Relaxed structures: R-3m B6P(0001) on Pn-3m Cu2O(111)

1 cell of B6P(0001) on 1 of Cu2O(111), with [1-210] along [10-1]; the film is strained by +0.4% and +0.4% in the plane and −0.1% along its normal. The learned potential PET-MAD placed the film on the substrate, for up to three pairs of terminations. DFT then relaxed up to 6 Å on each side of the interface, with the rest of the substrate held and the rest of the film rigid, and the same atoms of each slab alone.

The interface (60 B, 36 Cu, 18 O and 10 P atoms), relaxed in r2SCAN+rVV10:
124
Lattice="5.996 0 0 -2.998 5.1927 0 0 0 53.76" pbc="T T F"
O 2.999 1.243 6.922
Cu 1.519 0.443 7.576
Cu 4.487 0.474 7.593
Cu 2.973 2.923 7.588
Cu 0.066 2.376 7.805
O 2.997 4.707 8.078
O -0.016 3.453 9.368
Cu 3.002 4.97 9.917
Cu -0.008 5.177 9.946
Cu -1.496 2.603 10.033
Cu 1.473 2.617 10.04
O 2.985 1.713 10.553
O 0 0 11.752
Cu 0 1.731 12.363
Cu 2.998 1.731 12.363
Cu -1.499 4.327 12.363
Cu 1.499 4.327 12.363
O 0 3.462 12.975
O 2.998 1.731 14.199
Cu 1.499 0.865 14.811
Cu 4.497 0.865 14.811
Cu 0 3.462 14.811
Cu 2.998 3.462 14.811
O 0 0 15.423
O 0 3.462 16.647
Cu 0 0 17.259
Cu 2.998 0 17.259
Cu -1.499 2.596 17.259
Cu 1.499 2.596 17.259
O 2.998 1.731 17.871
O 0 0 19.095
Cu 0 1.731 19.707
Cu 2.998 1.731 19.707
Cu -1.499 4.327 19.707
Cu 1.499 4.327 19.707
O 0 3.462 20.319
O 2.998 1.731 21.543
Cu 1.499 0.865 22.155
Cu 4.497 0.865 22.155
Cu 0 3.462 22.155
Cu 2.998 3.462 22.155
O 2.994 5.191 22.713
O 0.05 3.465 23.997
Cu 0.262 0.142 24.511
Cu 1.606 2.631 24.546
Cu 3.084 0.025 24.566
Cu -1.447 2.594 24.611
O 3.057 1.735 25.218
O 0.532 0.265 26.275
Cu 1.9 4.48 26.51
Cu 3.043 1.918 27.208
Cu -1.575 3.911 27.232
Cu -0.467 1.656 27.267
O 0.409 3.506 27.375
B 4.974 0.196 28.633
B 2.876 3.81 28.624
B 1.071 3.853 28.609
P 2.025 0.92 29.035
B -2.567 5.18 29.598
B 3.567 0.004 29.667
B 1.98 2.721 29.671
B 5.004 0.804 30.297
B 0.582 3.563 30.319
B 3.396 3.552 30.307
P -1.006 2.64 30.826
B 2.951 4.918 31.343
B 1.992 3.305 31.364
B 1.072 4.918 31.36
B 1.071 0.368 32.503
B 2.949 0.383 32.511
B 1.995 2.003 32.513
P -0.997 2.645 33.068
B 0.6 1.7 33.561
B 3.386 1.734 33.563
B -0.977 4.503 33.559
B 0.62 0.096 34.239
B 3.403 0.126 34.237
B 1.983 2.521 34.238
P 2.003 4.376 34.745
B 1.062 1.453 35.29
B 2.939 1.461 35.288
B -0.991 5.021 35.288
B -0.052 2.107 36.445
B 4.06 2.099 36.444
B -0.998 3.731 36.445
P 2.002 4.378 36.989
B 5.019 1.042 37.493
B 3.598 3.431 37.495
B 0.389 3.464 37.497
B 3.618 1.826 38.174
B 0.405 1.857 38.172
B -1.015 4.252 38.172
P 2.003 0.914 38.68
B 5.005 1.56 39.223
B -0.059 3.192 39.223
B 4.06 3.184 39.224
B 4.998 0.269 40.379
B 1.062 3.83 40.379
B 2.946 3.838 40.38
P 2.002 0.916 40.923
B 0.388 0.003 41.432
B 2.021 2.772 41.428
B 0.6 5.162 41.429
B 4.981 0.79 42.106
B 0.62 3.557 42.108
B 3.403 3.588 42.106
P -0.995 2.644 42.566
B 2.01 3.281 43.152
B 1.053 4.915 43.154
B 2.946 4.928 43.152
B 1.067 0.376 44.308
B 2.938 0.372 44.312
B 2.008 1.991 44.308
P -0.996 2.646 44.8
B 0.571 1.742 45.34
B 3.436 1.739 45.347
B -0.997 4.455 45.346
B 0.524 0.064 46
B 3.481 0.062 46.007
B 2.003 2.62 46.001
P 2.005 4.373 46.733
B 1.192 1.383 46.895
B 2.81 1.384 46.902
B -0.998 5.177 46.898

The strained slab of R-3m B6P(0001) alone (60 B and 10 P atoms), relaxed in r2SCAN+rVV10:
70
Lattice="5.996 0 0 -2.998 5.1927 0 0 0 32" pbc="T T F"
B 5.016 0.079 6.907
B 1.223 3.899 6.907
B 2.81 3.897 6.907
P 2.017 0.894 7.095
B 0.492 0.011 7.811
B 3.545 0.015 7.811
B 2.015 2.657 7.811
B 5.018 0.813 8.474
B 0.587 3.534 8.474
B 3.444 3.529 8.474
P -0.981 2.625 9.018
B 2.014 3.281 9.514
B 1.088 4.897 9.514
B 2.95 4.891 9.514
B 1.081 0.346 10.671
B 2.962 0.36 10.671
B 2.009 1.98 10.672
P -0.981 2.627 11.245
B 0.615 1.68 11.727
B 3.401 1.714 11.729
B -0.962 4.483 11.725
B 0.635 0.076 12.406
B 3.418 0.106 12.404
B 1.998 2.501 12.404
P 2.018 4.356 12.912
B 1.077 1.433 13.456
B 2.954 1.441 13.455
B -0.976 5.002 13.455
B -0.037 2.087 14.612
B 4.075 2.079 14.611
B -0.984 3.711 14.611
P 2.017 4.358 15.155
B 5.034 1.022 15.66
B 0.403 3.445 15.664
B 3.612 3.411 15.662
B 0.42 1.837 16.338
B 3.633 1.806 16.34
B -1 4.232 16.338
P 2.018 0.894 16.846
B 5.02 1.54 17.389
B -0.044 3.172 17.389
B 4.075 3.164 17.391
B 5.012 0.249 18.545
B 1.077 3.81 18.545
B 2.961 3.818 18.546
P 2.017 0.896 19.09
B 2.036 2.752 19.594
B 0.614 5.142 19.596
B -2.595 5.176 19.598
B 4.996 0.77 20.273
B 0.635 3.537 20.274
B 3.418 3.568 20.272
P -0.98 2.624 20.733
B 2.025 3.261 21.318
B 1.068 4.895 21.32
B 2.961 4.908 21.319
B 1.082 0.356 22.474
B 2.953 0.352 22.478
B 2.023 1.971 22.474
P -0.982 2.626 22.966
B 0.586 1.723 23.506
B 3.451 1.719 23.513
B -0.983 4.435 23.512
B 0.539 0.044 24.166
B 3.496 0.042 24.173
B 2.018 2.6 24.168
P 2.019 4.354 24.9
B 1.207 1.363 25.061
B 2.825 1.364 25.069
B -0.983 5.157 25.064
